Relaxed structures: Pnma Ca2Ge(001) on Fm-3m KI(100)

2 cells of Ca2Ge(001) on 3 of KI(100), with [010] along [011]; the film is strained by +2.8% and −2.3% in the plane and −0.3% along its normal. The learned potential PET-MAD placed the film on the substrate, for up to three pairs of terminations. DFT then relaxed up to 6 Å on each side of the interface, with the rest of the substrate held and the rest of the film rigid, and the same atoms of each slab alone.

The interface (40 Ca, 20 Ge, 18 I and 18 K atoms), relaxed in r2SCAN+rVV10:
96
Lattice="4.9589 0 0 0 14.8766 0 0 0 56" pbc="T T F"
I 0.001 0.001 7.244
I 0.001 4.96 7.244
I 0.001 9.918 7.244
K 2.482 2.482 7.279
K 2.482 7.44 7.279
K 2.482 12.399 7.279
K 0.012 0.009 10.751
I 2.476 2.48 10.767
K 0.012 4.968 10.751
I 2.476 7.439 10.767
K 0.012 9.927 10.751
I 2.476 12.398 10.767
I 0 0 14.264
K 2.479 2.479 14.264
I 0 4.959 14.264
K 2.479 7.438 14.264
I 0 9.918 14.264
K 2.479 12.397 14.264
K 0 0 17.77
I 2.479 2.479 17.77
K 0 4.959 17.77
I 2.479 7.438 17.77
K 0 9.918 17.77
I 2.479 12.397 17.77
K 2.47 2.423 21.166
I 4.949 4.967 21.164
I 4.949 14.84 21.337
K 2.469 7.407 21.355
K 2.469 12.376 21.401
I 4.948 9.842 21.499
I 2.45 2.545 24.523
K 4.93 4.766 24.536
I 2.45 12.436 24.95
K 4.931 0.279 25.057
K 4.926 9.671 25.184
I 2.453 6.926 25.448
Ca 2.434 3.8 27.687
Ca 2.433 11.397 27.985
Ge 4.913 2.257 28.381
Ca 4.908 6.807 28.45
Ge 4.912 9.804 28.563
Ca 4.91 14.162 28.746
Ca 2.432 1.52 30.041
Ca 2.431 8.855 30.05
Ge 2.43 5.858 30.093
Ge 2.431 13.399 30.251
Ca 4.911 4.022 30.832
Ca 4.911 11.398 31.036
Ca 4.91 7.662 32.206
Ca 4.91 0.26 32.254
Ge 2.429 2.198 32.948
Ge 2.429 9.637 32.948
Ca 2.431 5.224 33.118
Ca 2.431 12.663 33.118
Ca 4.91 2.867 34.528
Ca 4.91 10.305 34.528
Ge 4.911 5.896 34.7
Ge 4.911 13.335 34.7
Ca 2.431 0.431 35.443
Ca 2.431 7.869 35.443
Ca 2.435 4.148 36.685
Ca 2.435 11.586 36.685
Ge 4.914 2.178 37.432
Ge 4.914 9.616 37.432
Ca 4.912 6.59 37.601
Ca 4.912 14.028 37.601
Ca 2.433 1.508 39.015
Ca 2.433 8.946 39.015
Ge 2.433 5.917 39.183
Ge 2.433 13.355 39.183
Ca 4.912 3.945 39.933
Ca 4.912 11.384 39.933
Ca 4.908 0.228 41.171
Ca 4.908 7.666 41.171
Ge 2.429 2.198 41.919
Ge 2.429 9.637 41.919
Ca 2.431 5.224 42.09
Ca 2.431 12.663 42.09
Ca 4.91 2.867 43.499
Ca 4.91 10.305 43.499
Ge 4.911 5.896 43.671
Ge 4.911 13.335 43.671
Ca 2.435 0.399 44.412
Ca 2.435 7.837 44.412
Ca 2.433 4.111 45.652
Ca 2.433 11.55 45.652
Ge 4.907 2.228 46.471
Ca 4.911 6.67 46.542
Ge 4.907 9.666 46.471
Ca 4.911 14.108 46.542
Ge 2.429 5.817 48.045
Ge 2.429 13.255 48.045
Ca 2.428 1.317 48.061
Ca 2.428 8.755 48.061
Ca 4.91 4.311 48.749
Ca 4.91 11.749 48.749

The strained slab of Pnma Ca2Ge(001) alone (40 Ca and 20 Ge atoms), relaxed in r2SCAN+rVV10:
60
Lattice="4.9589 0 0 0 14.8766 0 0 0 34.56" pbc="T T F"
Ca 2.425 3.752 6.848
Ca 2.425 11.189 6.855
Ge 4.905 2.252 7.538
Ca 4.904 6.727 7.521
Ge 4.905 9.683 7.542
Ca 4.904 14.173 7.519
Ca 2.426 1.4 9.05
Ge 2.424 5.837 9.116
Ca 2.426 8.829 9.051
Ge 2.424 13.283 9.116
Ca 4.906 3.96 9.929
Ca 4.906 11.398 9.927
Ca 4.908 0.221 11.188
Ca 4.908 7.66 11.189
Ge 2.426 2.17 11.921
Ge 2.426 9.608 11.921
Ca 2.428 5.196 12.091
Ca 2.428 12.634 12.091
Ca 4.907 2.838 13.501
Ca 4.907 10.277 13.501
Ge 4.908 5.868 13.673
Ge 4.908 13.306 13.673
Ca 2.428 0.402 14.416
Ca 2.428 7.84 14.416
Ca 2.432 4.119 15.659
Ca 2.432 11.557 15.659
Ge 4.911 2.149 16.405
Ge 4.911 9.587 16.405
Ca 4.909 6.561 16.574
Ca 4.909 13.999 16.574
Ca 2.43 1.479 17.988
Ca 2.43 8.917 17.988
Ge 2.43 5.888 18.156
Ge 2.43 13.326 18.156
Ca 4.909 3.917 18.906
Ca 4.909 11.355 18.906
Ca 4.905 0.199 20.144
Ca 4.905 7.637 20.144
Ge 2.426 2.17 20.892
Ge 2.426 9.608 20.892
Ca 2.428 5.196 21.063
Ca 2.428 12.634 21.063
Ca 4.907 2.838 22.472
Ca 4.907 10.277 22.472
Ge 4.908 5.868 22.644
Ge 4.908 13.306 22.644
Ca 2.432 0.37 23.385
Ca 2.432 7.808 23.385
Ca 2.43 4.082 24.625
Ca 2.43 11.521 24.625
Ge 4.904 2.199 25.444
Ge 4.904 9.637 25.444
Ca 4.908 6.641 25.515
Ca 4.908 14.079 25.515
Ca 2.425 1.288 27.034
Ge 2.425 5.788 27.018
Ca 2.425 8.726 27.034
Ge 2.425 13.226 27.018
Ca 4.907 4.282 27.722
Ca 4.907 11.72 27.722
